Relaxed crystal structures

NaBeAsO4 (I-4), relaxed in r2SCAN:
{"group": "I-4", "cell": {"a": 4.886, "c": 7.059}, "sites": [["Na", "2a", 0, 0, 0], ["Be", "2c", 0, 0.5, 0.25], ["As", "2b", 0, 0, 0.5], ["O", "8g", 0.1403, 0.2514, 0.3684]]}
